Relaxed structures from a DFT study of the etch step (*N)2SiF2 + FNO(g) → (*N)SiF3 + *N(NO) (FNO breaking the Si-N back bond; once the site has reacted with 1 HF; the site also has a dative bond to *NH2) on β-Si3N4(0001) with 6.0 NH2 and 6.0 NH per nm²

They can include metastable forms and reference structures, such as a clean host or a free molecule. Learned potentials proposed many of the starting structures, and made any amorphous part.

A slab (F3H44N69OSi45), relaxed in r2SCAN+rVV10 with the first 60 atoms held:
162
Lattice="13.1581 0 0 -6.5791 11.3953 0 0 0 25" pbc="T T F"
H 10.907 0.976 6
H 6.859 1.361 6
H 1.971 1.461 6
H 4.328 4.775 6
H 0.28 5.159 6
H 8.55 5.26 6
H -2.251 8.573 6
H 6.859 8.958 6
H 1.971 9.058 6
H 4.546 1.866 6.36
H -0.657 2.727 6.36
H 9.269 3.005 6.359
H -2.033 5.664 6.36
H 5.922 6.525 6.36
H 2.689 6.803 6.359
H 4.546 9.463 6.36
H -0.657 10.323 6.36
H -3.89 10.602 6.359
N 8.772 0 7.197
Si 10.487 0.212 7.197
Si 7.731 1.379 7.197
Si 1.52 2.207 7.197
N -0.203 2.392 7.197
N 4.609 2.426 7.197
N 8.752 2.779 7.197
N 2.193 3.798 7.197
Si 3.908 4.011 7.197
Si 1.152 5.177 7.197
Si 8.099 6.006 7.197
N -1.97 6.225 7.197
N 6.376 6.191 7.197
N 2.173 6.577 7.197
N -4.386 7.597 7.197
Si -2.672 7.809 7.197
Si 7.731 8.975 7.197
Si 1.52 9.804 7.197
N -0.203 9.989 7.197
N 4.609 10.023 7.197
N -4.406 10.375 7.197
N 4.386 0 8.649
N 10.985 1.02 8.649
N 1.97 1.372 8.649
N 6.783 1.406 8.649
Si 5.059 1.591 8.649
Si -1.152 2.42 8.649
Si 9.251 3.586 8.649
N -2.193 3.799 8.649
N 4.406 4.818 8.649
N 0.203 5.205 8.649
N 8.549 5.171 8.649
Si -1.52 5.389 8.649
Si 5.427 6.218 8.649
Si 2.672 7.384 8.649
N 4.386 7.597 8.649
N -2.173 8.617 8.649
N 1.97 8.969 8.649
N 6.782 9.003 8.649
Si 5.059 9.188 8.649
Si -1.152 10.017 8.649
Si -3.908 11.183 8.649
Si 1.481 2.251 10.046
N 8.77 0.006 10.107
Si 10.486 0.199 10.1
Si 7.742 1.394 10.098
N -0.229 2.384 10.123
N 4.61 2.419 10.095
N 8.756 2.797 10.091
Si 3.919 4.014 10.124
Si 1.153 5.199 10.136
Si 8.082 6.001 10.1
N -1.915 6.229 10.1
N 6.359 6.192 10.085
N 2.173 6.598 10.097
N -4.378 7.584 10.124
Si -2.657 7.796 10.105
Si 7.733 8.957 10.098
Si 1.509 9.815 10.095
N -0.217 9.988 10.092
N 4.623 10.02 10.088
N -4.384 10.354 10.084
N 2.195 3.803 10.158
N 2.027 1.285 11.446
N 6.803 1.418 11.547
Si 9.237 3.616 11.55
N 8.523 5.18 11.55
Si 5.413 6.239 11.543
Si 2.67 7.432 11.543
N 1.96 8.998 11.542
N 6.794 8.999 11.544
N 10.964 0.998 11.557
Si 5.096 1.614 11.557
Si -1.233 2.421 11.578
N -2.208 3.835 11.599
N 4.383 4.844 11.575
N 0.258 5.185 11.63
Si -1.474 5.396 11.569
N 4.385 7.624 11.627
N -2.193 8.629 11.554
Si 5.08 9.204 11.553
Si -1.137 9.999 11.563
Si -3.829 11.05 11.555
N 4.419 0.007 11.664
N 1.857 2.041 12.467
N 4.602 2.527 12.902
N 8.756 2.73 12.927
N -2.045 6.269 12.917
N 6.446 6.267 12.885
N 2.18 6.608 12.941
N -0.153 9.978 12.948
N 4.587 10.08 12.934
N -4.468 10.318 12.928
Si 10.454 0.237 13.044
Si 7.722 1.369 13.019
Si 8.12 6.019 13.01
Si -2.691 7.85 13.033
Si 7.693 8.938 13.032
Si 1.543 9.8 13.022
N -0.491 2.397 13.083
Si 4.022 4.128 13.126
Si 1.187 5.236 13.147
N 2.171 11.391 13.149
N -4.388 7.604 13.185
H -0.048 1.596 13.49
O 2.172 1.54 13.597
H 9.499 2.689 13.626
H -2.476 5.636 13.591
H 2.926 6.629 13.631
H 6.04 6.811 13.641
H 4.391 1.91 13.678
H -0.474 3.206 13.691
N 2.363 4.09 13.686
H 4.246 9.443 13.652
H -0.523 10.611 13.654
H -3.955 10.564 13.765
N 6.73 1.305 14.428
N 8.65 5.18 14.418
H -0.688 5.873 14.43
N -2.232 8.711 14.447
N 6.716 8.897 14.448
N 2.113 9.007 14.445
N 10.741 1.048 14.54
N 4.702 4.93 14.483
N 0.08 5.219 14.457
H 8.373 4.22 14.56
H 5.696 4.988 14.632
H -1.253 8.852 14.639
H 6.121 9.69 14.637
H 6.137 2.085 14.669
H 1.77 8.082 14.655
H 11.624 1.405 14.861
Si 2.133 2.964 14.985
H 10.182 0.693 15.304
H 7.189 0.943 15.252
H 4.182 4.856 15.345
H 8.655 5.707 15.279
H -2.744 8.472 15.284
H 7.206 8.607 15.283
H 2.125 9.588 15.272
H 0.492 5.145 15.378
F 3.432 2.183 15.525
F 0.772 2.261 15.469
F 2.121 4.053 16.216
